Relaxed structures: Fm-3m SrO(100) on Cmcm InPO4(011)

4 cells of SrO(100) on 1 of InPO4(011), with [001] along [100]; the film is strained by +3.5% and +1.4% in the plane and −1.0% along its normal. The learned potential PET-MAD placed the film on the substrate, for up to three pairs of terminations. DFT then relaxed up to 6 Å on each side of the interface, with the rest of the substrate held and the rest of the film rigid, and the same atoms of each slab alone.

The interface (14 In, 84 O, 14 P and 28 Sr atoms), relaxed in r2SCAN+rVV10:
140
Lattice="5.3292 0 0 0 10.4464 0 0 0 50.4" pbc="T T F"
O 5.328 4.18 7.424
O 1.257 1.244 7.584
O 4.07 1.232 7.58
O 0.009 9.505 7.645
P 0.001 0.572 8.131
In 2.669 2.312 8.641
In 0.004 7.877 8.809
P 0.001 4.443 8.868
O 5.325 5.956 9.296
O 1.295 3.84 9.591
O 4.036 3.837 9.593
O 5.327 0.655 9.663
O 1.402 8.657 10.203
O 3.932 8.653 10.204
O 2.662 6.526 10.258
O 2.663 1.143 10.366
P 2.665 7.945 10.784
In 2.667 4.654 11.161
In 0.001 9.955 11.342
P 2.664 1.433 11.841
O 2.662 2.891 12.242
O 2.664 8.177 12.271
O 1.401 0.749 12.463
O 3.929 0.75 12.461
O 1.279 5.571 12.708
O 4.051 5.573 12.707
O 5.327 3.448 12.853
O 0 8.592 12.923
P 0 4.889 13.321
In 0 1.637 13.868
In 2.665 6.86 13.868
P 0 8.831 14.415
O 0 5.129 14.813
O 0 10.268 14.885
O 1.273 8.14 15.005
O 4.056 8.14 15.005
O 1.392 2.559 15.31
O 3.937 2.559 15.31
O 2.665 0.432 15.43
O 2.665 5.571 15.502
P 2.665 1.868 15.9
In 0 3.839 16.447
In 2.665 9.063 16.447
P 2.665 5.811 16.994
O 2.665 2.108 17.393
O 2.665 7.247 17.465
O 1.392 5.119 17.584
O 3.937 5.119 17.584
O 1.273 9.985 17.89
O 4.056 9.985 17.89
O 0 7.858 18.009
O 0 2.55 18.081
P 0 9.294 18.48
In 2.665 0.819 19.027
In 0 6.042 19.027
P 0 2.79 19.573
O 0 4.225 20.045
O 0 9.518 19.979
O 1.27 2.083 20.174
O 4.059 2.083 20.174
O 2.665 4.751 20.55
O 1.407 6.884 20.519
O 3.923 6.884 20.52
O 2.665 9.965 20.634
P 2.665 6.152 21.146
In 0.001 8.155 21.543
In 2.665 3.011 21.643
P 2.666 10.18 22.124
O 2.665 6.247 22.641
O 2.664 1.154 22.655
O 1.408 9.455 22.706
O 3.925 9.457 22.704
O 1.293 3.804 23.145
O 4.037 3.805 23.143
O 0 7.024 23.22
O 5.329 1.69 23.288
P 0 3.169 23.749
In 0.003 10.303 24.052
In 2.666 4.986 24.57
P 0.001 7.114 24.725
O 5.328 3.361 25.218
O 0 8.627 25.218
O 1.254 6.434 25.282
O 4.081 6.43 25.284
O 2.665 4.34 26.609
Sr 0.003 4.662 27.197
Sr 2.667 1.73 27.302
Sr 2.667 7.214 27.332
O 0.003 1.558 27.501
O 2.667 9.673 27.548
Sr 0.003 9.562 27.588
O 0.004 7.072 27.739
Sr 0.003 1.825 29.91
O 2.667 1.884 29.88
O 0.003 4.391 29.908
Sr 2.667 4.426 30.004
Sr 0.003 6.997 30.039
O 2.668 6.963 29.975
Sr 2.668 9.644 29.999
O 0.003 9.645 30.06
O 0.003 1.803 32.521
Sr 2.668 1.803 32.521
Sr 0.003 4.415 32.521
O 2.668 4.415 32.521
O 0.003 7.026 32.521
Sr 2.668 7.026 32.521
Sr 0.003 9.638 32.521
O 2.668 9.638 32.521
Sr 0.003 1.803 35.069
O 2.668 1.803 35.069
O 0.003 4.415 35.069
Sr 2.668 4.415 35.069
Sr 0.003 7.026 35.069
O 2.668 7.026 35.069
O 0.003 9.638 35.069
Sr 2.668 9.638 35.069
O 0.003 1.803 37.617
Sr 2.668 1.803 37.617
Sr 0.003 4.415 37.617
O 2.668 4.415 37.617
O 0.003 7.026 37.617
Sr 2.668 7.026 37.617
Sr 0.003 9.638 37.617
O 2.668 9.638 37.617
Sr 0.006 1.804 40.167
O 2.662 1.8 40.171
Sr 2.671 4.416 40.167
O 5.327 4.412 40.171
Sr 0.006 7.027 40.167
O 2.662 7.024 40.171
Sr 2.671 9.639 40.167
O 5.327 9.635 40.171
O 0.001 1.794 42.621
O 2.666 4.405 42.621
O 0.001 7.017 42.621
O 2.666 9.628 42.621
Sr 2.666 1.801 42.678
Sr 0.001 4.412 42.678
Sr 2.666 7.024 42.678
Sr 0.001 9.636 42.678

The strained slab of Fm-3m SrO(100) alone (28 O and 28 Sr atoms), relaxed in r2SCAN+rVV10:
56
Lattice="5.3292 0 0 0 10.4464 0 0 0 28.8" pbc="T T F"
Sr 2.67 1.653 6.802
Sr 0.005 4.265 6.802
Sr 2.67 6.877 6.802
Sr 0.005 9.488 6.802
O 0.006 1.65 6.853
O 2.671 4.261 6.853
O 0.006 6.873 6.853
O 2.671 9.485 6.853
Sr 0.006 1.654 9.311
O 2.67 1.653 9.286
O 0.006 4.264 9.286
Sr 2.671 4.265 9.311
Sr 0.006 6.877 9.311
O 2.67 6.876 9.286
O 0.006 9.488 9.286
Sr 2.671 9.489 9.311
O 0.007 1.654 11.852
Sr 2.671 1.654 11.852
Sr 0.007 4.266 11.852
O 2.671 4.266 11.852
O 0.007 6.877 11.852
Sr 2.671 6.877 11.852
Sr 0.007 9.489 11.852
O 2.671 9.489 11.852
Sr 0.007 1.654 14.4
O 2.671 1.654 14.4
O 0.007 4.266 14.4
Sr 2.671 4.266 14.4
Sr 0.007 6.877 14.4
O 2.671 6.877 14.4
O 0.007 9.489 14.4
Sr 2.671 9.489 14.4
O 0.007 1.654 16.948
Sr 2.671 1.654 16.948
Sr 0.007 4.266 16.948
O 2.671 4.266 16.948
O 0.007 6.877 16.948
Sr 2.671 6.877 16.948
Sr 0.007 9.489 16.948
O 2.671 9.489 16.948
Sr 0.01 1.655 19.498
O 2.666 1.651 19.502
O 0.001 4.263 19.502
Sr 2.674 4.267 19.498
Sr 0.01 6.879 19.498
O 2.666 6.875 19.502
O 0.001 9.486 19.502
Sr 2.674 9.49 19.498
O 0.005 1.645 21.952
Sr 2.669 1.652 22.009
Sr 0.005 4.264 22.009
O 2.67 4.256 21.952
O 0.005 6.868 21.952
Sr 2.669 6.875 22.009
Sr 0.005 9.487 22.009
O 2.67 9.48 21.952
